Relaxed structures: I4/mcm Nb5Si3(110) on Pmmn Cu3Sn(100)

3 cells of Nb5Si3(110) on 4 of Cu3Sn(100), with [1-1-1] along [01-1]; the film is strained by +0.9% and −4.2% in the plane and +1.2% along its normal. The learned potential PET-MAD placed the film on the substrate, for up to three pairs of terminations. DFT then relaxed up to 6 Å on each side of the interface, with the rest of the substrate held and the rest of the film rigid, and the same atoms of each slab alone.

The interface (72 Cu, 60 Nb, 36 Si and 24 Sn atoms), relaxed in r2SCAN+rVV10:
192
Lattice="4.7566 5.4595 0 -9.5132 10.9189 0 0 0 40.32" pbc="T T F"
Sn -0.765 2.734 7.331
Sn -5.522 8.193 7.331
Sn -0.765 8.193 7.331
Sn -5.522 13.652 7.331
Cu -3.13 4.05 7.668
Cu 1.627 4.05 7.668
Cu -0.935 5.463 7.668
Cu 3.821 5.463 7.668
Cu -3.128 6.873 7.666
Cu 1.628 6.873 7.666
Cu -7.886 9.509 7.668
Cu -3.13 9.509 7.668
Cu -5.692 10.922 7.668
Cu -0.935 10.922 7.668
Cu -7.885 12.332 7.666
Cu -3.128 12.332 7.666
Cu 0.868 2.732 9.737
Cu -1.602 4.039 9.72
Cu 3.155 4.039 9.72
Sn -3.977 5.462 9.731
Sn 0.779 5.462 9.731
Cu -1.603 6.882 9.722
Cu 3.153 6.882 9.722
Cu -3.889 8.192 9.737
Cu 0.868 8.192 9.737
Cu -6.358 9.498 9.72
Cu -1.602 9.498 9.72
Sn -8.734 10.921 9.731
Sn -3.977 10.921 9.731
Cu -6.36 12.341 9.722
Cu -1.604 12.341 9.722
Cu -3.889 13.651 9.737
Cu -0.958 5.459 11.837
Cu 3.798 5.459 11.837
Cu -5.715 10.918 11.837
Cu -0.958 10.918 11.837
Sn -0.75 2.73 11.893
Cu -3.118 4.073 11.853
Cu 1.639 4.073 11.853
Cu -3.116 6.846 11.853
Cu 1.64 6.846 11.853
Sn -5.506 8.189 11.893
Sn -0.75 8.189 11.893
Cu -7.874 9.533 11.853
Cu -3.118 9.533 11.853
Cu -7.873 12.306 11.853
Cu -3.116 12.306 11.853
Sn -5.506 13.649 11.893
Sn 0.734 5.425 13.919
Cu 1.14 2.742 13.976
Cu -1.732 4.159 13.978
Sn -4.112 5.374 13.991
Cu -1.761 6.81 13.954
Cu 3.143 6.776 13.957
Cu 0.965 8.177 13.98
Cu -1.767 9.478 14.011
Sn -8.668 10.953 13.984
Sn -4.001 10.972 14.027
Cu -1.691 12.297 14.01
Cu 3.268 4.107 14.053
Cu -3.99 8.14 14.052
Cu -6.374 9.545 14.081
Cu -6.26 12.346 14.132
Cu -3.862 13.69 14.156
Cu 1.634 6.774 15.949
Sn -0.596 2.859 15.979
Cu -1.043 5.447 16.012
Cu -1.069 10.885 16.043
Cu 1.812 4.121 16.081
Cu 3.972 5.583 16.096
Cu -3.247 6.612 16.068
Sn -0.78 8.085 16.092
Cu -3.376 9.453 16.072
Cu -5.637 10.948 16.195
Cu -7.764 12.409 16.165
Sn -5.852 8.11 16.328
Cu -7.951 9.807 16.306
Cu -3.095 3.955 16.507
Sn -5.411 13.686 16.71
Cu -3.267 11.987 16.819
Cu 2.828 7.436 17.9
Cu -1.792 9.506 17.929
Cu -3.7 7.853 18.038
Sn 0.725 5.438 18.069
Cu -1.728 6.563 18.246
Cu 3.126 4.753 18.256
Sn -8.816 11.557 18.421
Sn -4.46 10.171 18.551
Cu -2.715 14.007 18.559
Sn -4.448 5.429 18.665
Cu 0.446 8.14 18.669
Cu -7.049 13.432 19.135
Cu 0.009 3.154 19.24
Cu -2.275 4.149 19.162
Cu -2.294 11.604 19.247
Cu -4.653 12.617 19.182
Nb 2.715 6.817 20.331
Nb -2.045 8.658 20.326
Nb -5.059 7.93 20.365
Nb -6.773 10.5 20.356
Nb -4.97 15.151 20.385
Nb -0.337 6.126 20.472
Si -5.922 12.846 21.149
Si -1.164 3.736 21.186
Si -1.125 11.001 21.189
Nb 1.694 4.165 21.308
Nb 0.786 1.549 21.374
Nb -3.077 5.983 21.365
Nb 0.755 8.823 21.387
Nb -3.964 10.673 21.447
Nb -3.029 13.268 21.377
Si 3.616 5.575 22.41
Si -3.542 8.319 22.434
Si -5.898 9.242 22.436
Si 1.237 6.493 22.456
Si -1.174 7.432 22.469
Si -8.27 10.139 22.451
Nb -1.607 2.455 23.445
Nb -0.702 5.072 23.444
Nb -5.459 6.894 23.439
Nb -6.368 11.572 23.45
Nb -5.444 14.165 23.423
Nb -1.623 9.746 23.464
Si 1.225 2.87 23.628
Si -3.538 4.681 23.646
Si -3.537 11.979 23.661
Nb 0.376 0.581 24.525
Nb 2.086 5.139 24.524
Nb -2.696 6.965 24.536
Nb 0.382 7.856 24.545
Nb -7.431 8.789 24.532
Nb -4.38 9.68 24.537
Nb 0.047 3.315 26.006
Nb -2.356 4.229 26.006
Si -0.362 5.871 26.006
Si 2.81 7.133 26.006
Si -5.119 7.69 26.006
Si -1.947 8.952 26.006
Nb 0.047 10.594 26.006
Si -6.704 10.772 26.006
Nb -2.356 11.508 26.006
Nb -4.71 12.414 26.006
Nb -7.113 13.328 26.006
Si -5.119 14.97 26.006
Nb 0.368 0.572 27.485
Nb 2.078 5.152 27.485
Nb -2.679 6.972 27.485
Nb 0.368 7.851 27.485
Nb -7.436 8.792 27.485
Nb -4.388 9.671 27.485
Si 1.223 2.862 28.361
Si -3.533 4.682 28.361
Si -3.533 11.961 28.361
Nb -1.635 2.465 28.528
Nb -0.675 5.08 28.526
Nb -5.432 6.9 28.526
Nb -1.635 9.744 28.528
Nb -6.392 11.564 28.528
Nb -5.432 14.179 28.526
Si 3.6 5.592 29.613
Si 1.222 6.502 29.61
Si -1.156 7.412 29.613
Si -3.535 8.321 29.61
Si -5.913 9.232 29.613
Si -8.291 10.141 29.61
Nb 0.759 1.59 30.58
Nb 1.687 4.135 30.579
Nb -3.07 5.955 30.579
Nb 0.759 8.869 30.58
Nb -3.997 10.689 30.58
Nb -3.07 13.234 30.579
Si -1.156 3.774 30.757
Si -1.156 11.053 30.757
Si -5.912 12.873 30.757
Nb -0.312 6.042 31.756
Nb 2.758 6.964 31.756
Nb -5.068 7.862 31.756
Nb -1.999 8.784 31.756
Nb -6.755 10.604 31.756
Nb -5.068 15.141 31.756
Nb 0.006 3.322 33.036
Nb -2.321 4.222 33.035
Nb 0.006 10.601 33.036
Nb -2.321 11.501 33.035
Nb -4.751 12.421 33.036
Nb -7.077 13.321 33.035
Si 0.438 0.775 33.102
Si 2.001 4.951 33.102
Si -2.756 6.771 33.102
Si 0.438 8.055 33.102
Si -4.319 9.874 33.102
Si -2.756 14.05 33.102

The strained slab of I4/mcm Nb5Si3(110) alone (60 Nb and 36 Si atoms), relaxed in r2SCAN+rVV10:
96
Lattice="4.7566 5.4595 0 -9.5132 10.9189 0 0 0 25.92" pbc="T T F"
Nb -0.279 6.212 6.612
Nb 2.673 6.795 6.612
Nb -5.036 8.032 6.612
Nb -2.084 8.615 6.612
Nb -6.84 10.434 6.612
Nb -5.036 15.311 6.612
Si -1.181 3.773 7.2
Si -1.181 11.053 7.2
Si -5.937 12.873 7.2
Nb 0.718 1.532 7.622
Nb 1.677 4.196 7.622
Nb -3.079 6.016 7.622
Nb 0.718 8.811 7.622
Nb -4.039 10.631 7.622
Nb -3.079 13.295 7.622
Si 3.575 5.594 8.675
Si 1.197 6.503 8.682
Si -1.181 7.414 8.675
Si -3.56 8.323 8.682
Si -5.938 9.233 8.675
Si -8.316 10.143 8.682
Nb -1.635 2.49 9.6
Nb -0.728 5.058 9.6
Nb -5.485 6.877 9.6
Nb -1.636 9.769 9.6
Nb -6.392 11.589 9.6
Nb -5.484 14.157 9.6
Si 1.196 2.864 9.843
Si -3.56 4.684 9.843
Si -3.56 11.963 9.843
Nb 0.348 0.58 10.737
Nb 2.046 5.148 10.737
Nb -2.711 6.968 10.737
Nb 0.348 7.859 10.737
Nb -7.467 8.787 10.737
Nb -4.409 9.679 10.737
Nb 0.02 3.317 12.201
Nb -2.383 4.231 12.201
Si -0.389 5.873 12.201
Si 2.782 7.135 12.201
Si -5.146 7.693 12.201
Si -1.974 8.954 12.201
Nb 0.02 10.596 12.201
Si -6.731 10.774 12.201
Nb -2.383 11.511 12.201
Nb -4.737 12.416 12.201
Nb -7.14 13.33 12.201
Si -5.146 14.972 12.201
Nb 0.341 0.574 13.68
Nb 2.051 5.154 13.68
Nb -2.706 6.974 13.68
Nb 0.341 7.853 13.68
Nb -7.463 8.794 13.68
Nb -4.415 9.673 13.68
Si 1.196 2.864 14.556
Si -3.56 4.684 14.556
Si -3.56 11.964 14.556
Nb -1.662 2.467 14.723
Nb -0.702 5.082 14.721
Nb -5.459 6.902 14.721
Nb -1.662 9.746 14.723
Nb -6.419 11.566 14.723
Nb -5.459 14.181 14.721
Si 3.573 5.595 15.808
Si 1.195 6.504 15.805
Si -1.183 7.414 15.808
Si -3.562 8.323 15.805
Si -5.94 9.234 15.808
Si -8.318 10.143 15.805
Nb 0.732 1.592 16.774
Nb 1.66 4.137 16.774
Nb -3.097 5.957 16.774
Nb 0.732 8.871 16.774
Nb -4.024 10.691 16.774
Nb -3.097 13.236 16.774
Si -1.183 3.776 16.952
Si -1.183 11.056 16.952
Si -5.939 12.875 16.952
Nb -0.338 6.044 17.951
Nb 2.731 6.966 17.951
Nb -5.095 7.864 17.951
Nb -2.026 8.786 17.951
Nb -6.782 10.606 17.951
Nb -5.095 15.143 17.951
Nb -0.021 3.324 19.231
Nb -2.348 4.224 19.23
Nb -0.021 10.603 19.231
Nb -2.348 11.504 19.23
Nb -4.778 12.423 19.231
Nb -7.104 13.323 19.23
Si 0.411 0.777 19.297
Si 1.974 4.953 19.297
Si -2.783 6.773 19.297
Si 0.411 8.057 19.297
Si -4.346 9.877 19.297
Si -2.783 14.052 19.297

The interface (72 Cu, 60 Nb, 36 Si and 24 Sn atoms), relaxed in r2SCAN+rVV10:
192
Lattice="4.7566 5.4595 0 -9.5132 10.9189 0 0 0 40.32" pbc="T T F"
Sn -0.765 2.734 7.283
Sn -5.522 8.193 7.283
Sn -0.765 8.193 7.283
Sn -5.522 13.652 7.283
Cu -3.13 4.05 7.62
Cu 1.627 4.05 7.62
Cu -0.935 5.463 7.621
Cu 3.821 5.463 7.621
Cu -3.128 6.873 7.619
Cu 1.628 6.873 7.619
Cu -7.886 9.509 7.62
Cu -3.13 9.509 7.62
Cu -5.692 10.922 7.621
Cu -0.935 10.922 7.621
Cu -7.885 12.332 7.619
Cu -3.128 12.332 7.619
Cu 0.868 2.732 9.689
Cu -1.602 4.039 9.673
Cu 3.155 4.039 9.673
Sn -3.977 5.462 9.683
Sn 0.779 5.462 9.683
Cu -1.603 6.882 9.674
Cu 3.153 6.882 9.674
Cu -3.889 8.192 9.689
Cu 0.868 8.192 9.689
Cu -6.358 9.498 9.673
Cu -1.602 9.498 9.673
Sn -8.734 10.921 9.683
Sn -3.977 10.921 9.683
Cu -6.36 12.341 9.674
Cu -1.604 12.341 9.674
Cu -3.889 13.651 9.689
Sn -0.75 2.73 11.845
Cu -3.118 4.073 11.805
Cu 1.639 4.073 11.805
Cu -0.958 5.459 11.789
Cu 3.798 5.459 11.789
Cu -3.116 6.846 11.805
Cu 1.64 6.846 11.805
Sn -5.506 8.189 11.845
Sn -0.75 8.189 11.845
Cu -7.874 9.533 11.805
Cu -3.118 9.533 11.805
Cu -5.715 10.918 11.789
Cu -0.958 10.918 11.789
Cu -7.873 12.306 11.805
Cu -3.116 12.306 11.805
Sn -5.506 13.649 11.845
Cu -1.694 6.785 13.939
Cu 3.148 6.802 13.944
Cu -3.836 8.177 13.918
Cu 0.994 8.177 13.91
Cu -6.417 9.589 13.916
Sn -8.769 10.912 13.939
Sn -4.002 10.92 13.906
Cu 0.948 2.71 13.996
Cu -1.625 4.072 13.963
Cu 3.121 4.083 13.992
Sn 0.73 5.467 13.956
Cu -1.654 9.559 13.952
Cu -1.639 12.22 13.967
Cu -6.394 12.341 13.981
Cu -3.853 13.643 13.987
Sn -4.013 5.374 14.055
Cu -3.222 6.92 16.037
Cu 1.744 6.984 16.017
Sn -0.655 8.129 16.015
Sn -5.581 8.199 16.039
Cu -7.824 9.497 16.039
Cu -3.107 9.55 16.046
Cu -5.623 10.963 15.951
Cu 1.625 4.026 16.068
Cu -1.232 5.392 16.053
Cu 3.749 5.44 16.059
Cu -3.19 12.232 16.136
Cu -7.816 12.274 16.14
Sn -0.715 2.784 16.208
Cu -0.987 10.883 16.274
Sn -5.494 13.61 16.411
Cu -3.453 4.458 16.963
Sn 0.564 5.746 17.956
Cu -3.924 8.311 18.01
Sn -8.822 10.733 18.031
Cu -2.169 6.387 18.201
Cu 3.18 6.829 18.24
Cu -6.106 10.139 18.179
Cu 2.79 4.226 18.267
Cu -1.429 8.946 18.292
Cu -2.389 13.368 18.255
Sn -3.478 10.786 18.526
Cu -1.472 4.059 18.576
Cu -6.937 12.462 18.725
Sn -4.926 6.076 18.801
Cu 0.624 2.975 19.113
Cu 1.17 8.463 19.126
Cu -4.809 13.583 19.212
Si -1.199 2.302 20.419
Si -2.575 5.189 20.415
Nb -2.936 7.821 20.436
Nb -5.295 8.751 20.402
Si -5.667 11.368 20.427
Si 2.456 3.363 20.471
Nb 4.214 5.191 20.52
Nb 1.776 5.934 20.502
Nb -0.588 6.854 20.452
Si -0.854 9.413 20.515
Nb -7.671 9.719 20.475
Si -2.64 12.618 20.48
Nb -0.205 4.17 21.839
Nb -4.964 6.005 21.828
Nb -3.292 10.562 21.804
Nb -8.06 12.4 21.84
Nb 1.441 8.711 21.886
Nb -4.941 13.311 21.906
Si -4.136 8.29 22.741
Si 0.592 6.448 22.781
Si -4.104 15.583 22.791
Nb -2.221 6.064 22.95
Nb 2.548 4.261 22.99
Nb 3.45 6.851 22.976
Nb -1.311 8.652 22.999
Nb -6.032 10.505 22.956
Nb -2.19 13.38 22.98
Si 0.624 2.823 23.962
Si -1.75 3.737 23.974
Si 0.619 10.105 23.974
Si -1.752 11.015 23.958
Si -4.112 11.919 23.972
Si -6.514 12.832 23.978
Nb 0.165 5.155 25.034
Nb -4.595 6.986 25.024
Nb 1.089 7.766 25.033
Nb -3.663 9.585 25.026
Nb -8.421 11.412 25.038
Nb -4.594 14.261 25.035
Si 3.007 5.556 25.232
Si -1.751 7.362 25.23
Si -6.513 9.204 25.227
Nb -0.896 2.385 26.09
Nb 2.151 3.264 26.09
Nb -2.606 5.084 26.09
Nb -0.896 9.665 26.09
Nb -5.653 11.484 26.09
Nb -2.606 12.363 26.09
Si -0.165 4.366 27.572
Nb 4.182 5.102 27.572
Nb 1.829 6.008 27.572
Si -4.922 6.186 27.572
Nb -0.574 6.922 27.572
Nb -2.928 7.827 27.572
Si 1.42 8.564 27.572
Nb -5.331 8.742 27.572
Nb -7.684 9.647 27.572
Si -3.337 10.384 27.572
Si -8.093 12.203 27.572
Si -4.922 13.465 27.572
Nb -0.901 2.373 29.012
Nb 2.159 3.276 29.012
Nb -2.598 5.096 29.012
Nb -0.901 9.652 29.012
Nb -5.657 11.472 29.012
Nb -2.598 12.375 29.012
Si 3.005 5.554 29.893
Si -1.751 7.374 29.893
Si -6.508 9.194 29.893
Nb 0.16 5.184 30.136
Nb -4.596 7.004 30.136
Nb 1.097 7.747 30.135
Nb -3.659 9.566 30.135
Nb -8.416 11.386 30.135
Nb -4.596 14.283 30.136
Si 0.629 2.826 31.079
Si -1.751 3.735 31.078
Si 0.629 10.105 31.079
Si -1.751 11.014 31.078
Si -4.128 11.925 31.079
Si -6.508 12.834 31.078
Nb 2.529 4.233 32.114
Nb -2.228 6.053 32.114
Nb 3.488 6.876 32.111
Nb -1.268 8.696 32.111
Nb -6.025 10.516 32.111
Nb -2.228 13.332 32.114
Si 0.628 6.465 32.55
Si -4.128 8.285 32.55
Si -4.128 15.565 32.55
Nb -0.283 4.013 33.15
Nb -5.04 5.833 33.15
Nb -5.04 13.112 33.15
Nb 1.534 8.911 33.151
Nb -3.223 10.731 33.151
Nb -7.98 12.551 33.151

The strained slab of I4/mcm Nb5Si3(110) alone (60 Nb and 36 Si atoms), relaxed in r2SCAN+rVV10:
96
Lattice="4.7566 5.4595 0 -9.5132 10.9189 0 0 0 25.92" pbc="T T F"
Si -0.984 2.158 6.631
Si 2.226 3.449 6.631
Si -2.53 5.269 6.631
Si -0.984 9.438 6.632
Si -5.741 11.257 6.631
Si -2.53 12.548 6.631
Nb 4.219 5.072 6.672
Nb 1.781 5.995 6.673
Nb -0.538 6.892 6.673
Nb -2.976 7.815 6.673
Nb -5.294 8.712 6.672
Nb -7.733 9.634 6.673
Nb -0.213 4.192 7.946
Nb -4.97 6.011 7.946
Nb 1.456 8.696 7.946
Nb -3.301 10.515 7.946
Nb -8.057 12.335 7.946
Nb -4.97 13.291 7.946
Si 0.622 6.443 8.958
Si -4.135 8.263 8.958
Si -4.135 15.543 8.958
Nb 2.547 4.261 9.15
Nb -2.21 6.08 9.15
Nb 3.452 6.807 9.151
Nb -1.304 8.627 9.151
Nb -6.061 10.447 9.151
Nb -2.21 13.36 9.15
Si 0.621 2.804 10.09
Si -1.757 3.714 10.097
Si 0.621 10.084 10.09
Si -1.757 10.993 10.097
Si -4.135 11.903 10.09
Si -6.513 12.813 10.097
Nb 0.156 5.127 11.168
Nb -4.6 6.947 11.168
Nb 1.087 7.76 11.168
Nb -3.67 9.58 11.168
Nb -8.426 11.4 11.168
Nb -4.6 14.226 11.168
Si 2.999 5.534 11.39
Si -1.757 7.354 11.39
Si -6.514 9.173 11.39
Nb -0.902 2.364 12.231
Nb 2.145 3.243 12.23
Nb -2.611 5.063 12.23
Nb -0.902 9.644 12.231
Nb -5.659 11.463 12.231
Nb -2.611 12.342 12.23
Si -0.171 4.345 13.712
Nb 4.177 5.082 13.712
Nb 1.823 5.987 13.712
Si -4.927 6.165 13.712
Nb -0.58 6.901 13.712
Nb -2.933 7.807 13.712
Si 1.414 8.543 13.712
Nb -5.336 8.721 13.712
Nb -7.69 9.626 13.712
Si -3.342 10.363 13.712
Si -8.099 12.182 13.712
Si -4.927 13.444 13.712
Nb -0.906 2.352 15.152
Nb 2.153 3.255 15.152
Nb -2.604 5.075 15.152
Nb -0.906 9.631 15.152
Nb -5.663 11.451 15.152
Nb -2.604 12.354 15.152
Si 3 5.533 16.033
Si -1.757 7.353 16.033
Si -6.514 9.173 16.033
Nb 0.155 5.163 16.276
Nb -4.602 6.983 16.276
Nb 1.092 7.726 16.276
Nb -3.665 9.546 16.276
Nb -8.421 11.365 16.276
Nb -4.602 14.262 16.276
Si 0.623 2.805 17.219
Si -1.756 3.714 17.218
Si 0.623 10.084 17.219
Si -1.757 10.993 17.218
Si -4.134 11.904 17.219
Si -6.513 12.813 17.218
Nb 2.523 4.212 18.254
Nb -2.233 6.032 18.254
Nb 3.483 6.855 18.252
Nb -1.274 8.675 18.252
Nb -6.03 10.495 18.252
Nb -2.233 13.311 18.254
Si 0.623 6.445 18.69
Si -4.134 8.264 18.69
Si -4.134 15.544 18.69
Nb -0.289 3.992 19.29
Nb -5.045 5.812 19.29
Nb 1.528 8.89 19.291
Nb -3.229 10.71 19.291
Nb -7.985 12.53 19.291
Nb -5.045 13.091 19.29

The interface (72 Cu, 60 Nb, 36 Si and 24 Sn atoms), relaxed in r2SCAN+rVV10:
192
Lattice="4.7566 5.4595 0 -9.5132 10.9189 0 0 0 40.32" pbc="T T F"
Sn -0.765 2.734 7.283
Sn -5.522 8.193 7.283
Sn -0.765 8.193 7.283
Sn -5.522 13.652 7.283
Cu -3.13 4.05 7.62
Cu 1.627 4.05 7.62
Cu -0.935 5.463 7.621
Cu 3.821 5.463 7.621
Cu -3.128 6.873 7.618
Cu 1.628 6.873 7.618
Cu -7.886 9.509 7.62
Cu -3.13 9.509 7.62
Cu -5.692 10.922 7.621
Cu -0.935 10.922 7.621
Cu -7.885 12.332 7.618
Cu -3.128 12.332 7.618
Cu 0.868 2.732 9.689
Cu -1.602 4.039 9.673
Cu 3.155 4.039 9.673
Sn -3.977 5.462 9.683
Sn 0.779 5.462 9.683
Cu -1.603 6.882 9.674
Cu 3.153 6.882 9.674
Cu -3.889 8.192 9.689
Cu 0.868 8.192 9.689
Cu -6.358 9.498 9.673
Cu -1.602 9.498 9.673
Sn -8.734 10.921 9.683
Sn -3.977 10.921 9.683
Cu -6.36 12.341 9.674
Cu -1.604 12.341 9.674
Cu -3.889 13.651 9.689
Sn -0.75 2.73 11.845
Cu -3.118 4.073 11.805
Cu 1.639 4.073 11.805
Cu -0.958 5.459 11.789
Cu 3.798 5.459 11.789
Cu -3.116 6.846 11.805
Cu 1.64 6.846 11.805
Sn -5.506 8.189 11.845
Sn -0.75 8.189 11.845
Cu -7.874 9.533 11.805
Cu -3.118 9.533 11.805
Cu -5.715 10.918 11.789
Cu -0.958 10.918 11.789
Cu -7.873 12.306 11.805
Cu -3.116 12.306 11.805
Sn -5.506 13.649 11.845
Sn -3.983 5.452 13.907
Sn 0.79 5.507 13.911
Cu -1.592 6.842 13.941
Cu -3.792 8.182 13.928
Cu -1.613 9.582 13.907
Cu -6.447 12.352 13.944
Cu 0.892 2.763 13.987
Cu -1.557 4.101 14.008
Cu 3.137 4.131 14.002
Cu 3.21 6.84 14.019
Cu 1.009 8.19 13.959
Cu -6.496 9.389 13.968
Sn -8.71 10.884 14.022
Sn -4.132 10.873 13.963
Cu -1.702 12.191 13.956
Cu -3.928 13.556 13.984
Cu -6.221 10.859 15.929
Cu -3.063 4.057 16.036
Cu -3.01 6.912 15.968
Cu -2.973 9.454 15.953
Cu 1.637 4.343 16.07
Cu -0.877 5.537 16.092
Cu 1.736 6.878 16.14
Sn -5.476 8.151 16.141
Cu -0.866 10.864 16.061
Cu -3.097 12.098 16.074
Cu 3.917 5.52 16.166
Sn -0.639 8.197 16.239
Cu -8.08 12.429 16.207
Sn -5.704 13.627 16.242
Cu -3.236 14.611 16.174
Sn -0.73 2.859 16.339
Sn -4.404 10.522 17.81
Sn -3.745 5.567 18.007
Cu 1.204 3.388 18.228
Cu -1.903 9.684 18.243
Cu -6.647 11.957 18.209
Cu -1.561 12.178 18.183
Cu 2.289 8.078 18.295
Cu -3.906 13.179 18.287
Sn 0.424 5.934 18.413
Sn -8.78 10.471 18.374
Cu 2.945 5.647 18.525
Cu -1.918 7.237 18.527
Cu -6.535 9.124 18.788
Cu -4.186 8.151 18.882
Cu -5.929 14.378 19.399
Cu -0.044 8.325 19.477
Si -0.625 3.068 19.871
Si 1.728 2.126 20.037
Si -2.888 4.113 20.04
Si -2.946 11.412 19.991
Si -0.655 10.552 20.068
Si -5.303 12.213 20.088
Nb 1.321 4.555 20.936
Nb -3.433 6.423 21.004
Nb 2.191 7.148 20.96
Si -5.349 8.642 21.024
Nb -2.499 8.996 20.994
Nb -3.437 13.755 20.997
Si 4.117 5.022 21.139
Nb -7.241 10.828 21.062
Si -0.666 6.78 21.157
Nb 0.201 1.813 22.071
Nb -1.409 4.485 22.061
Nb 0.252 9.075 22.117
Nb -4.451 10.891 22.094
Nb -1.465 11.842 22.126
Nb -6.211 13.635 22.131
Si 1.002 3.783 23.505
Nb 2.974 5.441 23.54
Si -3.763 5.613 23.528
Nb 0.566 6.337 23.524
Nb -1.783 7.255 23.545
Si 2.54 7.996 23.51
Nb -4.186 8.178 23.52
Nb -6.522 9.087 23.521
Si -2.177 9.809 23.519
Si -3.773 12.911 23.522
Nb -4.182 15.463 23.533
Si -6.945 11.643 23.552
Nb 0.251 1.815 25.009
Nb -1.459 4.511 25.007
Nb 0.256 9.091 25.013
Nb -4.492 10.917 25.017
Nb -1.465 11.799 25.012
Nb -6.217 13.625 25.018
Si 4.155 4.986 25.889
Si -0.601 6.806 25.889
Si -5.358 8.626 25.889
Nb 1.299 4.601 26.07
Nb -3.457 6.421 26.07
Nb 2.254 7.189 26.069
Nb -2.503 9.009 26.069
Nb -7.26 10.829 26.069
Nb -3.457 13.7 26.07
Si 1.776 2.257 27.122
Si -0.603 3.166 27.12
Si -2.98 4.077 27.122
Si -0.603 10.445 27.12
Si -2.98 11.356 27.122
Si -5.359 12.265 27.12
Nb -0.124 0.821 28.175
Nb -1.077 5.511 28.174
Nb -5.834 7.33 28.174
Nb -0.124 8.1 28.175
Nb -4.88 9.92 28.175
Nb -5.834 14.61 28.174
Si 1.778 5.895 28.355
Si -2.979 7.715 28.355
Si -7.736 9.535 28.355
Nb -2.124 2.731 29.227
Nb 0.919 3.601 29.228
Nb -3.837 5.421 29.228
Nb -2.124 10.01 29.227
Nb -6.88 11.83 29.227
Nb -3.837 12.7 29.228
Si 0.189 1.611 30.673
Si -1.395 4.72 30.673
Nb 2.949 5.444 30.713
Nb 0.602 6.346 30.71
Nb -1.807 7.263 30.713
Nb -4.154 8.166 30.71
Si 0.189 8.891 30.673
Nb -6.564 9.083 30.713
Si -4.568 10.711 30.673
Si -1.395 11.999 30.673
Si -6.152 13.819 30.673
Nb -4.154 15.445 30.71
Nb -2.119 2.734 32.127
Nb 0.91 3.6 32.125
Nb -3.846 5.42 32.125
Nb -2.119 10.013 32.127
Nb -6.876 11.833 32.127
Nb -3.846 12.699 32.125
Nb -0.109 0.816 33.083
Nb -1.094 5.512 33.087
Si 1.777 5.894 33.145
Nb -5.851 7.332 33.087
Si -2.979 7.714 33.145
Nb -0.109 8.095 33.083
Si -7.736 9.534 33.145
Nb -4.865 9.915 33.083
Nb -5.851 14.611 33.087

The strained slab of I4/mcm Nb5Si3(110) alone (60 Nb and 36 Si atoms), relaxed in r2SCAN+rVV10:
96
Lattice="4.7566 5.4595 0 -9.5132 10.9189 0 0 0 26.88" pbc="T T F"
Si 1.778 2.245 6.821
Si -0.6 3.155 6.831
Si -2.979 4.065 6.821
Si -0.6 10.434 6.831
Si -2.979 11.344 6.821
Si -5.357 12.254 6.831
Nb 1.303 4.569 7.931
Nb -3.454 6.388 7.931
Nb 2.253 7.201 7.931
Nb -2.504 9.021 7.931
Nb -7.261 10.841 7.931
Nb -3.454 13.668 7.931
Si 4.156 4.975 8.001
Si -0.601 6.795 8.001
Si -5.357 8.615 8.001
Nb 0.25 1.778 8.925
Nb -1.45 4.532 8.925
Nb 0.25 9.058 8.925
Nb -4.507 10.877 8.925
Nb -1.45 11.811 8.925
Nb -6.207 13.631 8.925
Si -2.181 2.548 10.402
Si 0.98 3.762 10.401
Nb 2.977 5.43 10.425
Si -3.777 5.582 10.401
Nb 0.578 6.34 10.425
Nb -1.779 7.25 10.425
Nb -4.178 8.16 10.425
Nb -6.536 9.07 10.425
Si -2.181 9.828 10.402
Si -6.938 11.647 10.402
Si -3.777 12.862 10.401
Nb -4.178 15.439 10.425
Nb 0.26 1.802 11.909
Nb -1.461 4.509 11.909
Nb 0.26 9.082 11.909
Nb -4.497 10.902 11.909
Nb -1.461 11.788 11.909
Nb -6.218 13.608 11.909
Si 4.157 4.976 12.777
Si -0.6 6.796 12.777
Si -5.357 8.615 12.777
Nb 1.301 4.59 12.958
Nb -3.456 6.41 12.958
Nb 2.255 7.179 12.957
Nb -2.502 8.999 12.957
Nb -7.258 10.819 12.957
Nb -3.456 13.69 12.958
Si 1.778 2.247 14.01
Si -0.601 3.156 14.008
Si -2.979 4.067 14.01
Si -0.601 10.435 14.008
Si -2.979 11.346 14.01
Si -5.358 12.255 14.008
Nb -0.123 0.81 15.063
Nb -1.076 5.5 15.062
Nb -5.833 7.32 15.062
Nb -0.123 8.089 15.063
Nb -4.879 9.909 15.063
Nb -5.833 14.599 15.062
Si 1.779 5.885 15.243
Si -2.978 7.705 15.243
Si -7.734 9.524 15.243
Nb -2.123 2.72 16.115
Nb 0.921 3.591 16.116
Nb -3.836 5.411 16.116
Nb -2.123 9.999 16.115
Nb -6.879 11.819 16.115
Nb -3.836 12.69 16.116
Si 0.19 1.601 17.561
Si -1.394 4.71 17.561
Nb 2.95 5.433 17.601
Nb 0.604 6.335 17.599
Nb -1.806 7.253 17.601
Nb -4.153 8.155 17.599
Si 0.19 8.88 17.561
Nb -6.563 9.073 17.601
Si -4.567 10.7 17.561
Si -1.394 11.989 17.561
Si -6.151 13.809 17.561
Nb -4.153 15.435 17.599
Nb -2.118 2.724 19.015
Nb 0.912 3.59 19.013
Nb -3.845 5.409 19.013
Nb -2.118 10.003 19.015
Nb -6.875 11.823 19.015
Nb -3.845 12.689 19.013
Nb -0.108 0.805 19.971
Nb -1.093 5.501 19.975
Si 1.778 5.884 20.033
Nb -5.85 7.321 19.975
Si -2.978 7.704 20.033
Nb -0.108 8.085 19.971
Si -7.735 9.524 20.033
Nb -4.864 9.904 19.971
Nb -5.85 14.601 19.975
